Relaxed crystal structures

YFe3 (R-3m), relaxed in r2SCAN:
{"group": "R-3m", "cell": {"a": 5.187, "c": 24.368}, "sites": [["Y", "3a", 0, 0, 0], ["Y", "6c", 0, 0, 0.1422], ["Fe", "3b", 0, 0, 0.5], ["Fe", "6c", 0, 0, 0.3325], ["Fe", "18h", 0.4986, 0.5014, 0.0802]]}

Fe3N (C2221), relaxed in r2SCAN:
{"group": "C222_1", "cell": {"a": 4.789, "b": 8.028, "c": 4.36}, "sites": [["Fe", "4a", 0.1585, 0, 0], ["Fe", "8c", 0.1557, 0.347, 0.9863], ["N", "4b", 0, 0.1787, 0.25]]}

Fe3Sn (P63/mmc), relaxed in r2SCAN:
{"group": "P6_3/mmc", "cell": {"a": 5.484, "c": 4.351}, "sites": [["Fe", "6h", 0.8493, 0.6986, 0.25], ["Sn", "2c", "1/3", "2/3", 0.25]]}

Fe3Te (P4/nmm), relaxed in r2SCAN:
{"group": "P4/nmm", "origin": 1, "cell": {"a": 3.928, "c": 9.579}, "sites": [["Fe", "4f", 0, 0, 0.1593], ["Fe", "2c", 0, 0.5, 0.0009], ["Te", "2c", 0, 0.5, 0.3459]]}

Fe3Se (P4/nmm), relaxed in r2SCAN:
{"group": "P4/nmm", "origin": 1, "cell": {"a": 3.51, "c": 10.301}, "sites": [["Fe", "4f", 0, 0, 0.1937], ["Fe", "2c", 0, 0.5, 0.0032], ["Se", "2c", 0, 0.5, 0.3588]]}

Fe3Se (Pmmn), relaxed in r2SCAN:
{"group": "Pmmn", "origin": 1, "cell": {"a": 3.13, "b": 3.899, "c": 10.339}, "sites": [["Fe", "2a", 0, 0, 0.1969], ["Fe", "2a", 0, 0, 0.8147], ["Fe", "2b", 0, 0.5, 0.0006], ["Se", "2b", 0, 0.5, 0.357]]}

Fe3Te (P4/nmm), relaxed in r2SCAN:
{"group": "P4/nmm", "origin": 1, "cell": {"a": 4.077, "c": 27.9}, "sites": [["Fe", "2c", 0, 0.5, -0.0003], ["Fe", "4f", 0, 0, 0.0513], ["Fe", "2c", 0, 0.5, 0.1026], ["Fe", "2c", 0, 0.5, 0.898], ["Fe", "4f", 0, 0, 0.1531], ["Fe", "4f", 0, 0, 0.3839], ["Te", "2c", 0, 0.5, 0.2135], ["Te", "2c", 0, 0.5, 0.6748], ["Te", "2c", 0, 0.5, 0.4425]]}

Fe3Sb (Pmmn), relaxed in r2SCAN:
{"group": "Pmmn", "origin": 1, "cell": {"a": 3.047, "b": 3.914, "c": 11.375}, "sites": [["Fe", "2a", 0, 0, 0.1812], ["Fe", "2a", 0, 0, 0.8323], ["Fe", "2b", 0, 0.5, 0.0002], ["Sb", "2b", 0, 0.5, 0.3562]]}

Fe3Te (Pmmn), relaxed in r2SCAN:
{"group": "Pmmn", "origin": 2, "cell": {"a": 3.154, "b": 3.9, "c": 11.46}, "sites": [["Fe", "2a", 0.25, 0.25, 0.1667], ["Fe", "2a", 0.25, 0.25, 0.8225], ["Fe", "2b", 0.25, 0.75, 0.999], ["Te", "2b", 0.25, 0.75, 0.6524]]}

Fe3As (Cmcm), relaxed in r2SCAN:
{"group": "Cmcm", "cell": {"a": 3.18, "b": 16.457, "c": 3.977}, "sites": [["Fe", "4c", 0, 0.9378, 0.25], ["Fe", "4c", 0, 0.5563, 0.25], ["Fe", "4c", 0, 0.3171, 0.25], ["As", "4c", 0, 0.1673, 0.25]]}
